Relaxed crystal structures

AlSnAsO4 (R3m), relaxed in r2SCAN+rVV10:
{"group": "R3m", "cell": {"a": 5.52, "c": 13.14}, "sites": [["Al", "3a", 0, 0, 0], ["Sn", "3a", 0, 0, 0.2797], ["As", "3a", 0, 0, 0.55], ["O", "3a", 0, 0, 0.1303], ["O", "9b", 0.1615, 0.8385, 0.6171]]}

AlSnAsO4 (Pbam), relaxed in r2SCAN+rVV10:
{"group": "Pbam", "cell": {"a": 7.741, "b": 8.333, "c": 5.653}, "sites": [["Al", "4f", 0, 0.5, 0.2485], ["Sn", "4g", 0.1404, 0.1639, 0], ["As", "4h", 0.343, 0.3302, 0.5], ["O", "8i", 0.1884, 0.3437, 0.2655], ["O", "4g", 0.4113, 0.1217, 0], ["O", "4h", 0.3792, 0.1127, 0.5]]}

AlSnAsO4 (Pnma), relaxed in r2SCAN+rVV10:
{"group": "Pnma", "cell": {"a": 7.253, "b": 5.682, "c": 8.785}, "sites": [["Al", "4b", 0, 0, 0.5], ["Sn", "4c", 0.0957, 0.25, 0.1586], ["As", "4c", 0.3256, 0.75, 0.2961], ["O", "8d", 0.1622, 0.5145, 0.3225], ["O", "4c", 0.383, 0.25, 0.0936], ["O", "4c", 0.3467, 0.75, 0.0922]]}

AlSnAsO4 (P42/m), relaxed in r2SCAN+rVV10:
{"group": "P4_2/m", "cell": {"a": 8.116, "c": 5.645}, "sites": [["Al", "4i", 0, 0.5, 0.2586], ["Sn", "4j", 0.1513, 0.145, 0], ["As", "4j", 0.3238, 0.33, 0.5], ["O", "8k", 0.1754, 0.3298, 0.2643], ["O", "4j", 0.4019, 0.1185, 0], ["O", "4j", 0.3813, 0.1046, 0.5]]}

AlSnAsO4 (P21), relaxed in r2SCAN+rVV10:
{"group": "P2_1", "cell": {"a": 5.669, "b": 5.132, "c": 14.389, "beta": 101.18}, "sites": [["Sn", "2a", 0.46, 0.25, 0.0855], ["Sn", "2a", 0.1242, 0.7499, 0.0858], ["Al", "2a", 0.0164, 0.2518, 0.2229], ["Al", "2a", 0.7026, 0.7523, 0.2225], ["As", "2a", 0.1906, 0.0466, 0.4442], ["As", "2a", 0.7529, 0.9216, 0.4456], ["O", "2a", 0.1488, 0.4235, 0.0056], ["O", "2a", 0.3561, 0.9237, 0.0055], ["O", "2a", 0.2149, 0.0864, 0.1617], ["O", "2a", 0.4449, 0.5865, 0.1612], ["O", "2a", 0.9441, 0.5793, 0.1828], ["O", "2a", 0.7361, 0.0793, 0.1818], ["O", "2a", 0.1098, 0.2439, 0.342], ["O", "2a", 0.7201, 0.731, 0.3413]]}

AlSnAsO4 (P1), relaxed in r2SCAN+rVV10:
{"group": "P1", "cell": {"a": 4.777, "b": 5.411, "c": 34.868, "alpha": 92.49, "beta": 90.19, "gamma": 90.04}, "sites": [["Sn", "1a", 0, 0, 0.9986], ["Sn", "1a", 0.5103, 0.4993, 0.9989], ["Sn", "1a", 0.0067, 0.6886, 0.0767], ["Sn", "1a", 0.5078, 0.1883, 0.0768], ["Sn", "1a", 0.0092, 0.3887, 0.154], ["Sn", "1a", 0.5093, 0.8886, 0.154], ["Sn", "1a", 0.0112, 0.0894, 0.2313], ["Sn", "1a", 0.5114, 0.5893, 0.2313], ["Sn", "1a", 0.0165, 0.7895, 0.3083], ["Sn", "1a", 0.5101, 0.2895, 0.3083], ["Al", "1a", 0.0175, 0.4594, 0.3762], ["Al", "1a", 0.5126, 0.9595, 0.3762], ["Al", "1a", 0.0174, 0.9093, 0.4146], ["Al", "1a", 0.5143, 0.4094, 0.4146], ["Al", "1a", 0.5224, 0.0536, 0.4737], ["Al", "1a", 0.0124, 0.5536, 0.4737], ["Al", "1a", 0.512, 0.5058, 0.5121], ["Al", "1a", 0.0243, 1.0056, 0.512], ["Al", "1a", -0.025, 0.6749, 0.5695], ["Al", "1a", 0.5644, 0.1748, 0.5694], ["As", "1a", 0.9979, 0.4297, 0.6396], ["As", "1a", 0.5461, 0.9318, 0.6396], ["As", "1a", 0.034, 1.0793, 0.7874], ["As", "1a", 0.4339, 0.3949, 0.7859], ["As", "1a", 0.4584, 0.5571, 0.7208], ["As", "1a", 0.0696, 0.8888, 0.7225], ["As", "1a", 0.5626, 0.1134, 0.9162], ["As", "1a", 0.9645, 0.4323, 0.9177], ["As", "1a", 0.9302, 0.5962, 0.853], ["As", "1a", 0.5359, 0.9142, 0.8516], ["O", "1a", 0.3437, 0.1799, 0.021], ["O", "1a", 0.1669, 0.6801, 0.0206], ["O", "1a", 0.8303, 0.9895, 0.0536], ["O", "1a", 0.6828, 0.4899, 0.0537], ["O", "1a", 0.3329, 0.8842, 0.099], ["O", "1a", 0.1828, 0.3845, 0.099], ["O", "1a", 0.8309, 0.6896, 0.1307], ["O", "1a", 0.6864, 0.1896, 0.1307], ["O", "1a", 0.3346, 0.5851, 0.1764], ["O", "1a", 0.1851, 0.0852, 0.1764], ["O", "1a", 0.8334, 0.3905, 0.2081], ["O", "1a", 0.6879, 0.8906, 0.2081], ["O", "1a", 0.3415, 0.282, 0.2532], ["O", "1a", 0.1823, 0.7821, 0.2532], ["O", "1a", 0.8404, 0.0937, 0.2859], ["O", "1a", 0.685, 0.5938, 0.2859], ["O", "1a", 0.3655, 0.967, 0.3281], ["O", "1a", 0.1621, 0.467, 0.3281], ["O", "1a", 0.8517, 0.8065, 0.3644], ["O", "1a", 0.6777, 0.3064, 0.3644], ["O", "1a", 0.3203, 0.6856, 0.3955], ["O", "1a", 0.2106, 0.1857, 0.3955], ["O", "1a", 0.8609, 0.5581, 0.4246], ["O", "1a", 0.6714, 0.058, 0.4246], ["O", "1a", 0.3603, 0.4059, 0.463], ["O", "1a", 0.1739, 0.9058, 0.463], ["O", "1a", 0.8262, 0.2734, 0.4916], ["O", "1a", 0.7095, 0.7735, 0.4916], ["O", "1a", 0.3649, 0.1559, 0.5236], ["O", "1a", 0.1721, 0.656, 0.5236], ["O", "1a", 0.8652, 0.9843, 0.5585], ["O", "1a", 0.6736, 0.4844, 0.5585], ["O", "1a", 0.3671, 0.941, 0.5971], ["O", "1a", 0.1735, 0.4412, 0.5971], ["O", "1a", 0.8391, 0.728, 0.6256], ["O", "1a", 0.7029, 0.2282, 0.6254], ["O", "1a", 0.7046, 0.1842, 0.7666], ["O", "1a", 0.8078, 0.6617, 0.7355], ["O", "1a", 0.2915, 0.3131, 0.8971], ["O", "1a", 0.2079, 0.8023, 0.8713]]}

AlSnAsO4 (P21/m), relaxed in r2SCAN+rVV10:
{"group": "P2_1/m", "cell": {"a": 4.685, "b": 5.736, "c": 7.693, "beta": 83.48}, "sites": [["Al", "2a", 0, 0, 0], ["Sn", "2e", 0.0836, 0.25, 0.3409], ["As", "2e", 0.4616, 0.75, 0.2617], ["O", "4f", 0.2679, 0.519, 0.1761], ["O", "2e", 0.8428, 0.25, 0.1336], ["O", "2e", 0.7752, 0.75, 0.1133]]}

AlSnAsO4 (P-1), relaxed in r2SCAN+rVV10:
{"group": "P-1", "cell": {"a": 4.795, "b": 5.674, "c": 14.55, "alpha": 87.45, "beta": 97.74, "gamma": 89.2}, "sites": [["Sn", "2i", 0.0475, 0.8316, 0.0921], ["Sn", "2i", 0.5254, 0.3315, 0.0914], ["Al", "2i", 0.0424, 0.4926, 0.2487], ["Al", "2i", 0.6509, -0.0063, 0.248], ["As", "2i", 0.4971, 0.8093, 0.4613], ["As", "2i", 0.0276, 0.317, 0.4533], ["O", "2i", 0.7115, 0.6269, 0.0371], ["O", "2i", 0.8195, 0.1291, 0.0364], ["O", "2i", 0.3728, 0.0306, 0.1509], ["O", "2i", 0.2506, 0.5289, 0.1541], ["O", "2i", 0.8894, 0.7812, 0.2179], ["O", "2i", 0.7842, 0.2793, 0.2185], ["O", "2i", 0.5435, 0.9317, 0.3514], ["O", "2i", 0.2024, 0.4464, 0.3605]]}

AlGeAsO4 (P-1), no spin, relaxed in r2SCAN+rVV10:
{"group": "P-1", "cell": {"a": 4.589, "b": 5.385, "c": 13.99, "alpha": 88.49, "beta": 97.76, "gamma": 89.21}, "sites": [["Ge", "2i", 0.0503, 0.8483, 0.0853], ["Ge", "2i", 0.5205, 0.3466, 0.0842], ["Al", "2i", 0.0541, 0.5172, 0.2382], ["Al", "2i", 0.6375, 0.0186, 0.239], ["As", "2i", 0.4911, 0.7996, 0.4594], ["As", "2i", 0.023, 0.3099, 0.4476], ["O", "2i", 0.7071, 0.6316, 0.0354], ["O", "2i", 0.821, 0.1324, 0.0349], ["O", "2i", 0.3545, 0.061, 0.1375], ["O", "2i", 0.2581, 0.5592, 0.1381], ["O", "2i", 0.9117, 0.8225, 0.2048], ["O", "2i", 0.7554, 0.3206, 0.2054], ["O", "2i", 0.5423, 0.9024, 0.3424], ["O", "2i", 0.2203, 0.4287, 0.3504]]}

AlSnAsO4 (P21/c), relaxed in r2SCAN+rVV10:
{"group": "P2_1/n", "cell": {"a": 10.696, "b": 8.748, "c": 4.76, "beta": 91.39}, "sites": [["Al", "4e", 0.2191, 0.9622, 0.1375], ["Sn", "4e", 1.056, 0.1713, 0.6198], ["As", "4e", 0.362, 0.1252, 0.6179], ["O", "4e", 0.0769, 0.0149, 0.2878], ["O", "4e", 0.3516, -0.0119, 0.3558], ["O", "4e", 0.2241, 0.0654, 0.8163], ["O", "4e", 0.2287, 0.7663, 0.06]]}

AlSnAsO4 (Pmc21), relaxed in r2SCAN+rVV10:
{"group": "Pmc2_1", "cell": {"a": 5.66, "b": 8.262, "c": 7.839}, "sites": [["Al", "4c", 0.2506, 0.2484, 0], ["Sn", "2a", 0, 0.8971, 0.1346], ["As", "2b", 0.5, 0.0708, 0.3225], ["As", "2a", 0, 0.5613, 0.8317], ["Sn", "2b", 0.5, 0.4002, 0.6236], ["O", "4c", 0.2642, 0.0781, 0.1703], ["O", "4c", 0.2359, 0.4153, 0.8204], ["O", "2a", 0, 0.864, 0.4058], ["O", "2b", 0.5, 0.8529, 0.362], ["O", "2a", 0, 0.6286, 0.6124], ["O", "2b", 0.5, 0.6524, 0.6077]]}

AlSnAsO4 (Pnnm), no spin, relaxed in r2SCAN+rVV10:
{"group": "Pnnm", "cell": {"a": 11.333, "b": 11.395, "c": 5.65}, "sites": [["Al", "4e", 0, 0, 0.2607], ["Al", "4f", 0, 0.5, 0.2478], ["Sn", "4g", 0.8908, 0.7458, 0], ["Sn", "4g", 0.7508, 0.3875, 0], ["As", "4g", 0.5738, 0.746, 0], ["As", "4g", 0.7484, 0.0708, 0], ["O", "8h", -0.0005, 0.8278, 0.2611], ["O", "8h", 0.8283, 0.4956, 0.2667], ["O", "4g", 0.0097, 0.6073, 0], ["O", "4g", 0.4884, 0.8843, 0], ["O", "4g", 0.8885, 0.9886, 0], ["O", "4g", 0.6115, 0.5074, 0]]}
